Relaxed point defects in Sc4SeS5 (C2/m)

Each is one defect in a periodic cell, named by the atoms that it adds and removes. Nearby atoms may have rearranged, and its site needn't be the most stable one. Unless it was free, the lattice is the bulk crystal's, which may come from another functional.

One S vacancy (S24Sc20Se5, charge +2), relaxed in HSE06:
49
Lattice="8.0656 -5.5981 -0.0154 -2.0273 -7.4641 7.3779 -6.0383 -5.5981 -7.3625" pbc="T T T"
S -0.825 -9.306 -6.389
Sc 1.562 -9.336 -5.377
Sc -6.471 -7.453 -5.35
S 3.977 -9.359 -4.944
S -4.071 -7.451 -4.943
S 1.025 -11.193 -3.68
S 0.947 -7.423 -3.693
S -1.948 -13.082 -2.446
S -1.986 -9.314 -2.4
S -1.967 -1.874 -2.387
Sc 0.463 -13.073 -2.009
Sc 0.453 -9.324 -2
Sc 0.903 -5.591 -1.961
S 2.871 -13.096 -0.993
S -5.2 -11.197 -0.972
S 2.867 -9.282 -0.979
Sc -2.677 -14.934 -0.897
Sc -2.69 -11.272 -0.906
S 3.009 -5.597 -0.941
Sc 5.52 -5.519 -0.876
Sc 5.307 -9.045 -0.693
Sc -2.769 -7.749 -0.68
Se -0.036 -7.41 -0.096
Se -0.027 -3.783 -0.094
Se -0.004 -14.941 -0.011
Se -8.035 -13.067 0.013
Se -0.005 -11.189 -0.028
S -2.834 -5.598 0.725
Sc 2.663 -11.213 0.826
Sc -5.385 -13.058 0.856
Sc -5.461 -9.363 0.914
Sc 2.629 -7.462 0.935
Sc 2.705 -3.687 0.898
S -2.879 -13.077 0.961
S -2.907 -9.445 1.06
S 5.174 -7.364 1.062
Sc -0.485 -13.068 1.942
Sc -0.466 -9.349 1.993
Sc -0.486 -5.596 1.97
S 1.929 -13.046 2.392
S 1.93 -9.349 2.397
S 1.918 -5.571 2.393
S -1.042 -7.474 3.645
S -1.03 -3.735 3.647
S -1.082 -11.232 3.68
S 4.115 -11.19 4.921
Sc -1.545 -9.331 5.38
Sc -1.524 -5.594 5.357
S 0.839 -9.351 6.386

One S vacancy (S24Sc20Se5, charge +1, atomic moments summing to 0.6 μB), relaxed in HSE06:
49
Lattice="8.0656 -5.5981 -0.0154 -2.0273 -7.4641 7.3779 -6.0383 -5.5981 -7.3625" pbc="T T T"
S -0.825 -9.308 -6.39
Sc 1.564 -9.33 -5.356
Sc 1.597 -13.02 -5.339
S -4.045 -7.449 -4.95
S -4.055 -3.768 -4.928
S 1.04 -11.197 -3.684
S 0.963 -7.432 -3.693
S -1.951 -13.081 -2.44
S -1.988 -9.31 -2.391
S -1.967 -1.884 -2.385
Sc 0.481 -13.05 -2.012
Sc 0.481 -9.342 -2.025
Sc 0.896 -5.626 -1.993
S 2.897 -13.098 -1.002
S -5.182 -11.202 -0.983
S 2.894 -9.292 -0.991
S 3.01 -5.596 -0.958
Sc -2.661 -14.931 -0.888
Sc -2.669 -11.274 -0.897
Sc 5.524 -5.522 -0.871
Sc 5.327 -9.042 -0.674
Sc -2.746 -7.757 -0.663
Se -0.025 -7.414 -0.085
Se -0.02 -3.781 -0.103
Se 0.012 -14.946 -0.021
Se 0.009 -11.191 -0.018
S -2.824 -5.599 0.734
Sc -5.379 -13.057 0.847
Sc 2.67 -11.219 0.815
Sc -5.453 -9.375 0.903
Sc 2.632 -7.463 0.91
Sc 2.703 -3.685 0.877
S -2.871 -13.08 0.969
S -2.894 -9.45 1.073
S 5.178 -7.359 1.072
Sc -0.467 -13.093 1.951
Sc -0.449 -9.374 1.993
Sc -0.478 -5.584 1.981
S 1.967 -13.056 2.382
S 1.958 -9.348 2.385
S 1.936 -5.574 2.378
S -1.03 -7.471 3.639
S -1.019 -3.738 3.643
S -1.063 -11.23 3.689
S 4.117 -11.19 4.925
Sc -1.535 -9.332 5.366
Sc -1.515 -5.577 5.364
S 0.851 -9.346 6.371
Se -1.989 -7.474 7.364

One Se vacancy (S25Sc20Se4, charge +2), relaxed in HSE06:
49
Lattice="8.0656 -5.5981 -0.0154 -2.0273 -7.4641 7.3779 -6.0383 -5.5981 -7.3625" pbc="T T T"
S -0.827 -9.408 -6.48
Sc 1.423 -13.137 -5.289
Sc 1.391 -9.208 -5.259
S 3.8 -9.405 -5.063
S -4.237 -7.389 -5.023
S 0.972 -11.185 -3.68
S 0.995 -7.427 -3.64
S -1.946 -13.077 -2.428
S -1.942 -9.32 -2.409
S -2.016 -5.582 -2.434
Sc 0.372 -5.575 -1.998
Sc 0.459 -13.032 -1.942
Sc 0.474 -9.335 -1.943
S 2.857 -13.087 -0.977
S 2.885 -9.297 -0.968
S 2.761 -5.566 -0.98
Sc 5.192 -5.593 -1.012
Sc -2.646 -14.93 -0.911
S -5.236 -11.314 -0.905
Sc -2.672 -11.193 -0.91
Sc 5.397 -9.32 -0.889
Sc -2.7 -7.469 -0.869
Se -0.001 -14.978 -0.008
Se 0.001 -11.203 0.002
Se -0.007 -7.454 -0.009
Se -0.005 -3.679 0.001
Sc 2.694 -11.188 0.863
Sc -5.403 -9.337 0.883
Sc 2.666 -7.464 0.903
S 5.23 -7.343 0.898
Sc 2.639 -3.727 0.903
Sc -5.198 -13.064 1.004
S -2.767 -13.091 0.973
S -2.891 -9.36 0.961
S -2.863 -5.57 0.97
Sc -0.48 -9.322 1.936
Sc -0.465 -5.624 1.935
Sc -0.378 -13.082 1.992
S 2.01 -13.075 2.428
S 1.936 -9.336 2.403
S 1.94 -5.58 2.421
S -1 -11.23 3.633
S 7.049 -9.328 3.67
S -0.978 -7.471 3.673
S 4.231 -11.268 5.015
S -3.806 -9.253 5.056
Sc -1.398 -9.449 5.252
Sc -1.429 -5.52 5.282
S 0.821 -9.249 6.473

One Se vacancy (S25Sc20Se4, charge +1, atomic moments summing to 0.6 μB), relaxed in HSE06:
49
Lattice="8.0656 -5.5981 -0.0154 -2.0273 -7.4641 7.3779 -6.0383 -5.5981 -7.3625" pbc="T T T"
S -0.833 -9.398 -6.478
Sc 1.423 -13.129 -5.284
Sc 1.398 -9.175 -5.253
S 3.824 -9.397 -5.073
S -4.223 -7.384 -5.037
S 0.966 -11.182 -3.703
S 0.989 -7.416 -3.643
S -1.955 -13.07 -2.43
S -1.963 -9.31 -2.417
S -2.033 -5.572 -2.439
Sc 0.474 -9.301 -1.967
Sc 0.387 -5.568 -2.029
Sc 0.456 -13.001 -1.939
S 2.858 -13.08 -0.992
S 2.887 -9.292 -0.982
S 2.773 -5.561 -0.997
Sc 5.198 -5.589 -1
Sc -2.644 -14.924 -0.907
S -5.23 -11.301 -0.928
Sc -2.669 -11.182 -0.909
Sc 5.4 -9.317 -0.894
Sc -2.696 -7.456 -0.873
Se 0.002 -14.982 -0.027
Se 0.002 -11.195 -0.014
Se -0.011 -7.45 -0.01
Se -0.011 -3.663 0.003
Sc 2.687 -11.186 0.851
Sc -5.407 -9.33 0.87
Sc 2.66 -7.462 0.886
S 5.222 -7.343 0.904
Sc 2.634 -3.72 0.882
Sc -5.207 -13.055 0.975
S -2.782 -13.084 0.972
S -2.895 -9.351 0.959
S -2.868 -5.563 0.971
Sc -0.481 -9.345 1.943
Sc -0.464 -5.642 1.916
Sc -0.398 -13.075 2.006
S 2.023 -13.073 2.414
S 1.955 -9.332 2.396
S 1.947 -5.574 2.406
S -1 -11.226 3.621
S 7.05 -9.322 3.663
S -0.974 -7.464 3.677
S 4.213 -11.259 5.011
S -3.835 -9.249 5.048
Sc -1.409 -9.467 5.231
Sc -1.433 -5.517 5.26
S 0.823 -9.246 6.452

One interstitial S atom (S26Sc20Se5), loosely relaxed in r2SCAN:
51
Lattice="8.0656 -5.5981 -0.0154 -2.0273 -7.4641 7.3779 -6.0383 -5.5981 -7.3625" pbc="T T T"
S -0.84 -9.309 -6.451
Sc 1.528 -9.429 -5.314
S -4.082 -7.469 -4.993
S 0.248 -11.537 -4.337
S -7.01 -9.334 -3.67
S 0.974 -7.459 -3.697
S 1.796 -10.843 -3.041
S -1.951 -13.035 -2.38
S -1.959 -9.321 -2.373
S -1.993 -5.632 -2.422
Sc 0.509 -12.957 -2.073
Sc 0.452 -5.593 -2.054
Sc 0.423 -9.18 -1.841
S -5.176 -11.18 -0.989
S 2.863 -5.612 -1.014
Sc 5.383 -5.593 -0.964
Sc -2.664 -14.915 -0.885
S 2.875 -13.078 -0.933
Sc 5.39 -9.354 -0.918
S 2.891 -9.308 -0.91
Sc -2.669 -11.19 -0.817
Sc -2.698 -7.458 -0.816
Se 0.014 -3.786 -0.074
Se 0.002 -14.925 -0.005
Se 0.007 -11.184 0.052
Se -0.007 -7.406 0.069
Sc -5.391 -13.071 0.825
Sc 2.705 -3.727 0.811
Sc 2.69 -11.201 0.945
Sc -5.401 -9.332 0.899
S 5.179 -7.483 0.895
Sc 2.68 -7.435 0.901
S -2.885 -13.072 1.003
S -2.882 -9.324 1.033
S -2.856 -5.578 1.013
Sc -0.424 -2.015 1.836
Sc -0.471 -13.091 1.971
Sc -0.469 -9.339 2.01
Sc -0.444 -5.6 2.048
S 1.961 -16.819 2.371
S 1.962 -9.305 2.444
S 2 -5.555 2.417
S 1.95 -13.077 2.451
S -1.021 -11.202 3.677
S -1.002 -7.455 3.693
S 4.09 -11.173 4.913
S -3.986 -9.354 4.929
Sc 6.514 -11.167 5.387
Sc -1.556 -9.319 5.361
S 0.858 -9.333 6.334
Se -2.028 -7.477 7.322

One interstitial S atom (S26Sc20Se5), relaxed in HSE06:
51
Lattice="8.0656 -5.5981 -0.0154 -2.0273 -7.4641 7.3779 -6.0383 -5.5981 -7.3625" pbc="T T T"
S -0.837 -9.311 -6.462
Sc 1.516 -9.419 -5.312
S -4.089 -7.467 -5.006
S 0.255 -11.537 -4.333
S -7.009 -9.332 -3.678
S 0.976 -7.454 -3.693
S 1.785 -10.85 -3.043
S -1.932 -13.027 -2.373
S -1.939 -9.319 -2.365
S -1.972 -5.644 -2.407
Sc 0.516 -12.969 -2.067
Sc 0.463 -5.589 -2.051
Sc 0.436 -9.174 -1.831
S -5.176 -11.185 -0.985
S 2.857 -5.614 -1.003
Sc 5.379 -5.592 -0.962
Sc -2.654 -14.917 -0.89
S 2.868 -13.076 -0.916
Sc 5.393 -9.353 -0.92
S 2.888 -9.307 -0.901
Sc -2.668 -11.184 -0.818
Sc -2.699 -7.465 -0.813
Se 0.017 -3.8 -0.072
Se 0.005 -14.928 0.001
Se 0.009 -11.186 0.05
Se -0.011 -7.395 0.066
Sc -5.397 -13.06 0.828
Sc 2.702 -3.734 0.812
Sc 2.688 -11.192 0.944
Sc -5.4 -9.347 0.896
S 5.185 -7.481 0.882
Sc 2.679 -7.436 0.9
S -2.886 -13.071 0.987
S -2.878 -9.324 1.026
S -2.854 -5.579 0.996
Sc -0.429 -2.018 1.821
Sc -0.483 -13.09 1.967
Sc -0.475 -9.334 2.006
Sc -0.459 -5.605 2.046
S 1.934 -16.822 2.374
S 1.934 -13.078 2.427
S 1.946 -9.303 2.438
S 1.975 -5.555 2.407
S -1.02 -11.2 3.674
S -1.005 -7.458 3.7
S 4.111 -11.183 4.922
S -3.968 -9.347 4.939
Sc -1.547 -9.323 5.37
Sc -1.54 -5.563 5.401
S 0.858 -9.331 6.355
Se -2.034 -7.464 7.32

One interstitial S atom (S26Sc20Se5, charge -2), relaxed in HSE06:
51
Lattice="8.0656 -5.5981 -0.0154 -2.0273 -7.4641 7.3779 -6.0383 -5.5981 -7.3625" pbc="T T T"
S -0.807 -9.379 -6.436
Sc -6.484 -7.442 -5.415
Sc 1.741 -9.202 -5.211
S -4.068 -7.536 -5.089
S -3.891 -4.16 -5.048
S 0.181 -7.484 -3.755
S 1.006 -11.194 -3.699
S -1.917 -13.064 -2.389
S -2.098 -5.584 -2.362
S -2.114 -9.358 -2.341
Sc 0.332 -5.648 -2.062
Sc 0.506 -13.048 -1.994
Sc 0.325 -9.308 -2.043
S 2.856 -9.18 -1.144
S 2.854 -5.591 -1.093
S 2.856 -13.107 -0.967
S -5.167 -11.163 -0.972
Sc -2.584 -14.959 -0.857
Sc 5.378 -9.28 -0.897
Sc 5.403 -5.579 -0.934
Sc -2.694 -11.228 -0.788
Sc -2.755 -7.475 -0.794
Se 0.086 -14.934 -0.026
Se -0.02 -11.197 -0.025
Se -0.057 -7.456 -0.022
Se -0.012 -3.732 -0.043
Sc -5.312 -13.197 0.632
Sc 2.672 -11.051 0.632
Sc 2.654 -7.408 0.761
Sc 2.716 -3.779 0.77
S 5.178 -7.426 0.937
S -2.818 -13.129 0.961
S -2.891 -5.519 0.982
S -2.886 -9.326 1.062
Sc 2.602 -14.927 1.289
Sc -0.478 -9.365 1.96
Sc -0.494 -5.582 1.951
Sc -0.296 -13.201 2.172
S 2.15 -12.635 2.342
S 1.946 -9.239 2.295
S 1.933 -5.588 2.336
S 1.006 -14.931 3.256
S -1.054 -11.211 3.685
S -0.983 -7.461 3.659
S -0.985 -3.72 3.651
S 4.167 -11.194 4.933
S -3.957 -9.322 4.928
Sc -1.535 -9.328 5.371
Sc -1.473 -5.598 5.394
S 0.927 -9.476 6.217
Se -2.017 -7.474 7.328

One interstitial S atom (S26Sc20Se5, charge -1, atomic moments summing to 0.6 μB), loosely relaxed in HSE06:
51
Lattice="8.0656 -5.5981 -0.0154 -2.0273 -7.4641 7.3779 -6.0383 -5.5981 -7.3625" pbc="T T T"
S -0.81 -9.352 -6.482
Sc -6.458 -7.426 -5.401
Sc 1.578 -9.226 -5.336
S -4.027 -7.432 -5.014
S 0.032 -7.541 -3.949
S 1.067 -11.171 -3.718
S 2.057 -7.388 -3.493
S -1.899 -13.06 -2.453
S -1.976 -9.342 -2.384
S -1.971 -5.564 -2.363
S -1.94 -1.899 -2.416
Sc 0.522 -9.252 -2.075
Sc 0.513 -5.707 -2.106
Sc 0.517 -13.019 -2.015
S -5.153 -11.19 -1.064
S 2.918 -13.051 -1.033
S 2.921 -9.33 -0.967
S 2.904 -5.577 -0.965
Sc -2.638 -14.934 -0.933
Sc -2.638 -11.207 -0.894
Sc -2.644 -7.455 -0.853
Sc 5.42 -5.608 -0.921
Sc 5.432 -9.329 -0.83
Se 0.031 -14.934 -0.04
Se 0.035 -11.194 -0.034
Se 0.038 -7.464 -0.022
Se 0.042 -3.742 -0.022
Sc -5.363 -13.063 0.764
Sc 2.708 -11.183 0.831
Sc -5.354 -9.34 0.805
Sc 2.71 -3.726 0.837
S -2.85 -13.065 0.9
Sc 2.709 -7.457 0.864
S -2.85 -9.341 0.97
S 5.226 -7.435 0.977
S -2.843 -5.602 1.014
Sc -0.445 -13.135 2.005
Sc -0.45 -9.376 1.952
Sc -0.438 -5.6 1.964
S 2.048 -13.049 2.324
S -6.03 -11.23 2.312
S 1.967 -9.329 2.387
S 1.982 -5.586 2.388
S -0.967 -3.714 3.648
S -0.999 -11.227 3.655
S -0.991 -7.478 3.661
S 4.125 -11.212 4.909
Sc -1.537 -9.368 5.348
Sc -1.521 -5.593 5.345
S 0.882 -9.36 6.321
Se -2.003 -7.451 7.331

One interstitial Sc atom (S25Sc21Se5, charge +3), relaxed in HSE06:
51
Lattice="8.0656 -5.5981 -0.0154 -2.0273 -7.4641 7.3779 -6.0383 -5.5981 -7.3625" pbc="T T T"
S -0.808 -9.306 -6.422
Sc 1.507 -9.308 -5.375
Sc -6.472 -7.44 -5.375
S -4.054 -7.387 -4.989
S 1.001 -14.88 -3.713
S 1.033 -11.151 -3.707
S 1.057 -7.448 -3.695
S -1.891 -5.493 -2.499
S -1.963 -13.032 -2.356
S -1.945 -9.277 -2.36
Sc 0.467 -13.016 -2.02
Sc 0.504 -9.312 -1.983
Sc 0.606 -5.612 -1.937
S 2.903 -12.986 -1.051
S -5.195 -11.157 -1.038
S 2.905 -9.289 -0.982
S 2.911 -5.559 -0.989
Sc -2.633 -14.964 -0.926
Sc -2.68 -11.156 -0.875
Sc -2.674 -7.418 -0.894
Sc 5.402 -5.536 -0.915
Sc 5.394 -9.297 -0.789
Se -0.02 -14.906 -0.005
Se 0.002 -11.164 0.004
Se -0.008 -7.43 -0.014
Se 0.038 -3.7 -0.021
Sc -5.435 -13.098 0.721
Sc -5.438 -9.225 0.708
Sc 2.695 -11.15 0.854
Sc 2.708 -7.431 0.882
S 5.237 -7.398 0.915
S -2.838 -5.597 0.944
Sc 2.687 -3.704 0.911
S -2.937 -12.923 1.142
S -2.934 -9.378 1.122
Sc -0.393 -13.068 1.964
Sc -0.382 -9.259 1.967
Sc -0.427 -5.544 1.994
S 1.984 -13.054 2.372
S -6.001 -11.162 2.363
S 1.983 -9.3 2.418
S 1.981 -5.569 2.413
Sc -3.613 -11.173 3.074
S -1.048 -11.167 3.675
S -0.999 -7.438 3.668
S 4.089 -11.185 4.904
S -3.917 -9.386 4.865
Sc -1.536 -5.561 5.332
Sc -1.439 -9.25 5.418
S 0.9 -9.352 6.338
Se 6.03 -13.019 7.331

One interstitial Sc atom (S25Sc21Se5, charge +2, atomic moments summing to 0.6 μB), relaxed in HSE06:
51
Lattice="8.0656 -5.5981 -0.0154 -2.0273 -7.4641 7.3779 -6.0383 -5.5981 -7.3625" pbc="T T T"
S -0.824 -9.301 -6.423
Sc 1.586 -13.013 -5.377
Sc 1.496 -9.266 -5.343
S -4.047 -7.39 -5.001
S 1.003 -14.878 -3.717
S 1.024 -11.156 -3.711
S 1.05 -7.448 -3.693
S -1.909 -5.494 -2.495
S -1.974 -13.03 -2.36
S -1.968 -9.278 -2.358
Sc 0.466 -12.985 -2.012
Sc 0.506 -9.281 -1.997
Sc 0.609 -5.646 -1.974
S 2.912 -12.99 -1.048
S -5.185 -11.157 -1.042
S 2.919 -9.288 -0.988
S 2.924 -5.563 -0.996
Sc -2.622 -14.957 -0.915
Sc -2.669 -11.158 -0.868
Sc -2.663 -7.419 -0.889
Sc 5.409 -5.537 -0.898
Sc 5.406 -9.297 -0.781
Se -0.014 -14.913 -0.024
Se 0.003 -11.168 0.003
Se -0.011 -7.426 0.003
Se 0.035 -3.695 -0.012
Sc -5.445 -13.092 0.716
Sc -5.452 -9.226 0.713
Sc 2.683 -11.148 0.85
Sc 2.7 -7.432 0.868
S 5.229 -7.401 0.925
Sc 2.675 -3.707 0.891
S -2.844 -5.596 0.951
S -2.946 -12.925 1.149
S -2.939 -9.376 1.121
Sc -0.406 -13.088 1.989
Sc -0.383 -9.286 1.955
Sc -0.426 -5.558 1.987
S 2.003 -13.053 2.369
S -5.992 -11.162 2.363
S 1.994 -9.296 2.414
S 1.989 -5.571 2.404
Sc -3.605 -11.174 3.079
S -1.042 -11.165 3.672
S -0.993 -7.439 3.677
S 4.085 -11.184 4.917
S -3.922 -9.386 4.874
Sc -1.53 -5.56 5.33
Sc -1.434 -9.286 5.4
S 0.91 -9.344 6.333
Se 6.035 -13.024 7.32

Se in place of one Sc atom (S25Sc19Se6, atomic moments summing to 0.7 μB), loosely relaxed in r2SCAN:
50
Lattice="8.0656 -5.5981 -0.0154 -2.0273 -7.4641 7.3779 -6.0383 -5.5981 -7.3625" pbc="T T T"
S -0.844 -9.311 -6.341
Sc 1.513 -9.397 -5.435
Sc -6.465 -7.498 -5.364
S -4.049 -7.492 -4.959
S 3.934 -9.301 -4.936
S 1.021 -11.199 -3.67
S -7.029 -9.334 -3.654
S 1.137 -7.474 -3.629
S -2.272 -5.719 -2.659
Se -0.16 -5.707 -2.653
S -1.944 -13.066 -2.376
S -1.917 -9.324 -2.364
S -1.915 -1.907 -2.382
Sc 0.492 -13.068 -1.987
Sc 0.516 -9.346 -1.912
S 2.922 -13.075 -0.991
S 2.947 -9.344 -1.019
S 2.95 -5.587 -0.986
S -5.166 -11.201 -0.943
Sc 5.385 -5.584 -0.851
Sc -2.647 -14.929 -0.828
Sc -2.658 -11.222 -0.834
Sc 5.436 -9.218 -0.741
Sc -2.66 -7.599 -0.709
Se 0.02 -14.913 0.02
Se -8.036 -13.063 0.023
Se 0.037 -11.203 0.009
Se 0.014 -7.469 0.033
Se 0.008 -3.728 0.031
Sc 2.683 -7.386 0.807
Sc 2.676 -3.78 0.801
Sc -5.376 -13.065 0.917
Sc 2.717 -11.18 0.866
Sc -5.4 -9.332 0.898
S 5.205 -7.445 1.036
S -2.827 -5.607 0.965
S -2.838 -13.047 1.061
S -2.88 -9.383 1.069
Sc -0.404 -12.993 2.045
Sc -0.404 -9.25 1.985
Sc -0.404 -5.591 1.982
S 2.021 -13.048 2.425
S 2.029 -9.298 2.378
S 2.008 -5.588 2.432
S -0.712 -11.057 3.689
S -0.994 -7.434 3.708
S 4.096 -11.183 4.981
Sc -1.498 -9.355 5.399
Sc -1.539 -5.594 5.385
S 0.887 -9.292 6.407

Se in place of one Sc atom (S25Sc19Se6, charge +1), relaxed in HSE06:
50
Lattice="8.0656 -5.5981 -0.0154 -2.0273 -7.4641 7.3779 -6.0383 -5.5981 -7.3625" pbc="T T T"
S -0.846 -9.286 -6.367
Sc 1.504 -9.414 -5.47
Sc -6.478 -7.486 -5.365
S 3.901 -9.294 -4.968
S -4.071 -7.459 -4.958
S 1.015 -11.176 -3.685
S 1.134 -7.317 -3.583
S -1.999 -5.594 -2.729
S -1.956 -13.075 -2.427
S -1.908 -9.317 -2.413
Se 0.097 -5.592 -2.416
S -1.923 -1.886 -2.383
Sc 0.467 -13.069 -2.028
Sc 0.507 -9.339 -1.932
S 2.894 -13.067 -1.025
S -5.201 -11.215 -0.974
S 2.915 -9.321 -0.999
Sc -2.675 -14.93 -0.88
Sc -2.685 -11.23 -0.909
S 2.926 -5.596 -0.922
Sc 5.366 -5.581 -0.851
Sc 5.408 -9.192 -0.759
Sc -2.685 -7.59 -0.804
Se 0.002 -14.937 -0.03
Se -8.053 -13.057 0.009
Se 0.004 -11.201 -0.029
Se -0.015 -7.456 -0.016
Se -0.008 -3.729 0.027
Sc 2.692 -11.191 0.832
Sc -5.423 -9.344 0.847
Sc 2.666 -3.772 0.846
Sc -5.385 -13.058 0.896
Sc 2.662 -7.406 0.853
S -2.841 -5.616 0.883
S -2.847 -13.047 0.989
S -2.897 -9.38 0.985
S 5.191 -7.444 1.034
Sc -0.394 -13.068 1.908
Sc -0.494 -9.245 1.895
Sc -0.446 -5.595 1.977
S 1.991 -13.06 2.369
S 1.885 -9.354 2.375
S 1.948 -5.6 2.437
S -1.041 -7.494 3.669
S -1.018 -3.742 3.678
S -0.924 -11.342 3.795
S 4.079 -11.201 4.964
Sc -1.564 -5.61 5.346
Sc -1.543 -9.329 5.457
S 0.846 -9.315 6.402

Se in place of one Sc atom (S25Sc19Se6, atomic moments summing to 0.7 μB), relaxed in HSE06:
50
Lattice="8.0656 -5.5981 -0.0154 -2.0273 -7.4641 7.3779 -6.0383 -5.5981 -7.3625" pbc="T T T"
S -0.841 -9.305 -6.361
Sc 1.506 -9.411 -5.454
Sc -6.465 -7.494 -5.373
S -4.061 -7.489 -4.967
S 3.908 -9.303 -4.946
S 1.02 -11.192 -3.669
S -7.022 -9.329 -3.658
S 1.047 -7.411 -3.617
S -2.233 -5.759 -2.662
Se -0.124 -5.758 -2.549
S -1.928 -13.058 -2.373
S -1.907 -1.908 -2.375
S -1.901 -9.335 -2.345
Sc 0.499 -13.069 -1.991
Sc 0.52 -9.348 -1.896
S 2.92 -13.074 -0.975
S 2.944 -9.335 -1.015
S 2.955 -5.587 -0.967
S -5.168 -11.203 -0.932
Sc 5.394 -5.587 -0.856
Sc -2.644 -14.924 -0.842
Sc -2.654 -11.229 -0.826
Sc 5.435 -9.215 -0.749
Sc -2.657 -7.607 -0.71
Se 0.017 -14.91 0.027
Se -8.032 -13.064 0.015
Se 0.044 -11.2 0.006
Se 0.011 -7.474 0.043
Se 0.001 -3.738 0.023
Sc 2.687 -7.393 0.812
Sc 2.673 -3.77 0.798
Sc -5.379 -13.064 0.919
Sc 2.721 -11.171 0.867
Sc -5.404 -9.336 0.899
S -2.821 -5.605 0.945
S -2.838 -13.056 1.043
S 5.211 -7.443 1.026
S -2.877 -9.388 1.057
Sc -0.401 -12.965 2.03
Sc -0.394 -9.25 1.995
Sc -0.406 -5.592 1.986
S 2.008 -13.044 2.412
S 2.035 -9.295 2.372
S 1.999 -5.582 2.414
S -0.762 -11.056 3.658
S -0.99 -7.433 3.714
S 4.113 -11.184 4.989
Sc -1.494 -9.367 5.389
Sc -1.531 -5.591 5.389
S 0.88 -9.289 6.41

Se in place of one Sc atom (S25Sc19Se6, charge -1), loosely relaxed in HSE06:
50
Lattice="8.0656 -5.5981 -0.0154 -2.0273 -7.4641 7.3779 -6.0383 -5.5981 -7.3625" pbc="T T T"
Se -6.006 -5.603 -7.346
S -0.841 -9.306 -6.351
Sc 1.51 -9.406 -5.421
Sc -6.472 -7.518 -5.368
S 3.926 -9.304 -4.951
S -4.062 -7.491 -4.978
S 1.021 -11.22 -3.663
S -7.02 -9.331 -3.634
S 1.175 -7.603 -3.583
Se -0.046 -5.774 -2.897
S -2.202 -5.766 -2.682
S -1.931 -13.056 -2.363
S -1.922 -1.912 -2.371
S -1.908 -9.331 -2.343
Sc 0.497 -13.068 -1.963
Sc 0.516 -9.368 -1.865
S 2.918 -13.067 -0.96
S 2.951 -9.366 -0.992
S 2.978 -5.582 -0.974
S -5.177 -11.182 -0.93
Sc -2.645 -14.937 -0.844
Sc -2.659 -11.206 -0.825
Sc 5.46 -9.278 -0.78
Sc 5.404 -5.601 -0.839
Sc -2.64 -7.565 -0.729
Se -0.002 -14.904 0.038
Se 0.018 -11.216 0.045
Se 0.009 -7.438 0.023
Se 0.006 -3.728 0.027
Sc 2.691 -7.388 0.791
Sc 2.674 -3.777 0.795
Sc -5.394 -13.058 0.915
Sc 2.698 -11.185 0.899
Sc -5.418 -9.309 0.913
S -2.869 -13.058 1.017
S -2.881 -9.361 1.049
S 5.214 -7.475 1.012
S -2.836 -5.61 0.978
Sc -0.38 -9.213 1.985
Sc -0.407 -5.576 1.972
Sc -0.561 -12.959 2.17
S 1.923 -13.046 2.422
S 2.06 -9.269 2.358
S 2 -5.583 2.41
S -0.683 -10.915 3.684
S -0.988 -7.394 3.71
S 4.101 -11.193 4.987
Sc -1.499 -9.355 5.38
Sc -1.543 -5.585 5.405
S 0.881 -9.286 6.418

Se in place of one S atom (S24Sc20Se6, charge +2), relaxed in r2SCAN:
50
Lattice="8.0656 -5.5981 -0.0154 -2.0273 -7.4641 7.3779 -6.0383 -5.5981 -7.3625" pbc="T T T"
S -0.846 -9.322 -6.41
Sc 1.525 -13.06 -5.356
Sc 1.572 -9.332 -5.405
S -4.146 -7.49 -5.016
S -4.059 -3.784 -4.964
S 1 -14.913 -3.67
S 0.969 -11.15 -3.673
S 1.29 -7.466 -3.68
Se -1.893 -6.318 -2.801
S -1.836 -8.564 -2.676
S -1.987 -13.008 -2.407
S -2.017 -1.947 -2.394
Sc 0.46 -13.039 -1.983
Sc 0.613 -9.255 -1.996
Sc 0.655 -5.635 -1.993
S 2.871 -13.053 -0.974
S -5.192 -11.202 -1.003
S 2.896 -9.296 -0.954
S 2.901 -5.628 -0.963
Sc -2.708 -14.969 -0.927
Sc 5.407 -5.569 -0.913
Sc -2.754 -11.392 -0.699
Sc 5.347 -9.15 -0.664
Sc -2.755 -7.476 -0.555
Se -0.049 -11.133 -0.058
Se -0.043 -3.785 -0.055
Se -0.014 -14.927 -0.022
Se 8.043 -5.615 -0.035
Se 0.01 -7.447 0.06
Sc -5.447 -13.098 0.833
Sc 2.679 -3.732 0.841
Sc 2.646 -11.186 0.878
Sc -5.432 -9.36 0.889
S -2.906 -13.148 1.017
S -2.888 -9.424 1.003
Sc 2.632 -7.431 0.971
S 5.164 -7.389 1.047
S -2.881 -5.531 1.023
Sc -0.441 -13.077 1.974
Sc -0.451 -9.329 2.029
Sc -0.425 -5.583 2.039
S 1.965 -13.048 2.4
S 1.952 -9.343 2.455
S 1.983 -5.545 2.475
S -1.089 -11.243 3.676
S -1.049 -7.471 3.678
S 4.073 -11.211 4.901
Sc -1.587 -9.352 5.372
Sc -1.568 -5.602 5.373
S 0.818 -9.366 6.34
